Relaxed structures: R-3m NaHF2(01-12) on P63mc ZnO(10-10)

1 cell of NaHF2(01-12) on 1 of ZnO(10-10), with [2-1-10] along [1-210]; the film is strained by +4.7% and −3.8% in the plane and −0.3% along its normal. The learned potential PET-MAD placed the film on the substrate, for up to three pairs of terminations. DFT then relaxed up to 6 Å on each side of the interface, with the rest of the substrate held and the rest of the film rigid, and the same atoms of each slab alone.

The interface (14 F, 7 H, 7 Na, 16 O and 16 Zn atoms), relaxed in r2SCAN+rVV10:
60
Lattice="3.232 0 0 0 5.2019 0 0 0 53.76" pbc="T T F"
O 1.613 3.217 7.314
Zn 1.609 5.027 7.638
Zn 3.229 2.608 8.116
O 3.225 0.644 8.243
O 3.231 3.235 10.072
Zn 3.231 5.194 10.145
O 1.615 0.644 11.022
Zn 1.615 2.624 10.99
Zn 1.616 0.002 12.876
O 1.616 3.228 12.876
O 0 0.627 13.809
Zn 0 2.603 13.809
Zn 0 0.002 15.675
O 0 3.228 15.675
O 1.616 0.627 16.608
Zn 1.616 2.603 16.608
Zn 1.616 0.002 18.474
O 1.616 3.228 18.474
O 0 0.627 19.407
Zn 0 2.603 19.407
Zn 0 0.002 21.273
O 0 3.228 21.273
O 1.616 0.627 22.206
Zn 1.616 2.603 22.206
Zn 1.625 0.012 24.075
O 1.603 3.237 24.066
O 0.01 0.633 25.002
Zn 3.218 2.602 24.97
O 3.185 3.23 26.85
Zn 0.043 0.011 26.89
Zn 1.569 2.484 27.625
O 1.659 0.591 27.825
F 1.147 3.258 29.55
Na 2.632 4.94 29.848
H 1.033 2.187 30.155
F 0.942 1.24 30.617
F 2.612 4.54 32.226
H 2.608 3.507 32.682
Na 0.993 0.878 32.781
F 2.605 2.465 33.177
F 0.985 0.699 35.002
Na 2.6 2.259 35.458
H 0.985 4.86 35.459
F 0.983 3.824 35.917
F 2.601 1.889 37.672
H 2.601 0.847 38.13
Na 0.984 3.449 38.129
F 2.599 5.013 38.588
F 0.985 3.078 40.343
H 0.985 2.036 40.8
Na 2.6 4.638 40.799
F 0.983 1.001 41.258
F 2.602 4.47 43.078
H 2.602 3.395 43.446
Na 0.984 0.791 43.517
F 2.602 2.333 43.825
F 0.988 0.756 45.842
Na 2.604 2.292 46.076
H 0.988 4.815 46.175
F 0.989 3.761 46.436

The strained slab of R-3m NaHF2(01-12) alone (14 F, 7 H and 7 Na atoms), relaxed in r2SCAN+rVV10:
28
Lattice="3.232 0 0 0 5.2019 0 0 0 30.24" pbc="T T F"
F 0.977 3.183 6.815
H 0.975 2.135 7.078
Na 2.593 4.652 7.18
F 0.977 0.979 7.41
F 2.594 4.607 9.422
Na 0.977 0.943 9.733
H 2.596 3.539 9.803
F 2.594 2.465 10.167
F 0.979 0.73 11.988
Na 2.594 2.289 12.445
H 0.979 4.89 12.446
F 0.977 3.854 12.904
F 2.595 1.919 14.659
H 2.595 0.877 15.116
Na 0.978 3.479 15.115
F 2.593 5.044 15.574
F 0.979 3.108 17.329
H 0.979 2.067 17.787
Na 2.594 4.668 17.786
F 0.977 1.031 18.245
F 2.597 4.5 20.064
H 2.596 3.425 20.432
Na 0.979 0.821 20.504
F 2.596 2.363 20.812
F 0.983 0.786 22.829
Na 2.598 2.323 23.062
H 0.983 4.845 23.161
F 0.984 3.792 23.422
